Relaxed crystal structures

V2O3 (C2/c), relaxed in HSE06:
{"group": "I2/a", "cell": {"a": 7.262, "b": 5.048, "c": 5.519, "beta": 96.3}, "sites": [["V", "8f", 0.3469, 0.0027, 0.2972], ["O", "8f", 0.4023, 0.8494, 0.6451], ["O", "4e", 0.25, 0.3158, 0.5]]}

V5O6 (C2/m), relaxed in HSE06:
{"group": "C2/m", "cell": {"a": 5.122, "b": 8.88, "c": 5.117, "beta": 108.26}, "sites": [["V", "4g", 0, 0.1752, 0], ["V", "2c", 0, 0, 0.5], ["V", "4h", 0, 0.6513, 0.5], ["O", "4i", 0.2209, 0, 0.2385], ["O", "8j", 0.271, 0.326, 0.2658]]}

V12O13 (P-1), relaxed in HSE06:
{"group": "P-1", "cell": {"a": 6.694, "b": 6.701, "c": 6.791, "alpha": 107.29, "beta": 108.56, "gamma": 105.92}, "sites": [["V", "2i", 0.051, 0.3574, 0.1281], ["V", "2i", 0.1044, 0.0482, 0.3501], ["V", "2i", 0.2149, 0.7273, 0.5817], ["V", "2i", 0.2749, 0.4198, 0.7949], ["V", "2i", 0.3481, 0.1225, 0.047], ["V", "2i", 0.4116, 0.7948, 0.2719], ["O", "1a", 0, 0, 0], ["O", "2i", 0.0787, 0.6979, 0.2332], ["O", "2i", 0.122, 0.3761, 0.4536], ["O", "2i", 0.2558, 0.0799, 0.6949], ["O", "2i", 0.3062, 0.7682, 0.9299], ["O", "2i", 0.3765, 0.4668, 0.1382], ["O", "2i", 0.4415, 0.1221, 0.3792]]}

V4O5 (I4/m), relaxed in HSE06:
{"group": "I4/m", "cell": {"a": 6.545, "c": 4.195}, "sites": [["V", "8h", 0.3958, 0.2148, 0], ["O", "2b", 0, 0, 0.5], ["O", "8h", 0.0985, 0.3162, 0]]}

V6O7 (R-3), relaxed in HSE06:
{"group": "R-3", "cell": {"a": 7.855, "c": 7.378}, "sites": [["V", "18f", 0.2809, 0.4285, 0.9893], ["O", "3b", 0, 0, 0.5], ["O", "18f", 0.279, 0.4093, 0.4942]]}

V8O9 (P-1), relaxed in HSE06:
{"group": "P-1", "cell": {"a": 5.21, "b": 5.224, "c": 6.699, "alpha": 97.39, "beta": 105.8, "gamma": 79.78}, "sites": [["V", "2i", 0.5549, 0.1083, 0.2112], ["V", "2i", 0.1071, 0.2168, 0.4182], ["V", "2i", 0.6739, 0.3254, 0.6652], ["V", "2i", 0.2112, 0.4487, 0.8819], ["O", "2i", 0.0664, 0.1258, 0.6987], ["O", "2i", 0.5851, 0.2446, 0.9384], ["O", "2i", 0.1731, 0.3538, 0.1554], ["O", "2i", 0.7285, 0.4486, 0.3852], ["O", "1f", 0.5, 0, 0.5]]}

V5O6 (Cm), relaxed in HSE06:
{"group": "Cm", "cell": {"a": 9.711, "b": 9.037, "c": 8.485, "beta": 114.8}, "sites": [["V", "2a", 0.1667, 0, 0.9583], ["V", "2a", 0.6646, 0, 0.3319], ["V", "2a", 0.009, 0, 0.5103], ["V", "2a", 0.3245, 0, 0.6736], ["V", "2a", 0.6806, 0, 0.8437], ["V", "4b", -0.0079, 0.3214, 0.0007], ["V", "4b", 0.3424, 0.3265, 0.1577], ["V", "4b", 0.6749, 0.3496, 0.3284], ["V", "4b", 0.0118, 0.3329, 0.5099], ["V", "4b", 0.3468, 0.3252, 0.6773], ["O", "2a", 0.9979, 0, 0.7453], ["O", "2a", 0.3464, 0, 0.9214], ["O", "2a", 0.671, 0, 0.084], ["O", "2a", 0.0026, 0, 0.2585], ["O", "2a", 0.3452, 0, 0.439], ["O", "2a", 0.6817, 0, 0.5951], ["O", "4b", 0.1725, 0.174, 0.0878], ["O", "4b", 0.0006, 0.3543, 0.7599], ["O", "4b", 0.3301, 0.3399, 0.9154], ["O", "4b", 0.0153, 0.3162, 0.2541], ["O", "4b", 0.3354, 0.329, 0.4091], ["O", "4b", 0.6739, 0.3376, 0.5722]]}

V5O6 (C2/c), relaxed in HSE06:
{"group": "C2/c", "cell": {"a": 5.101, "b": 8.961, "c": 9.976, "beta": 99.18}, "sites": [["V", "8f", 0.2301, 0.077, 0.0003], ["V", "4d", 0.25, 0.25, 0.5], ["V", "4e", 0, 0.415, 0.25], ["V", "4e", 0, 0.7455, 0.25], ["O", "8f", 0.1273, 0.2606, 0.1125], ["O", "8f", 0.1009, 0.5846, 0.1123], ["O", "8f", 0.131, 0.9069, 0.1201]]}
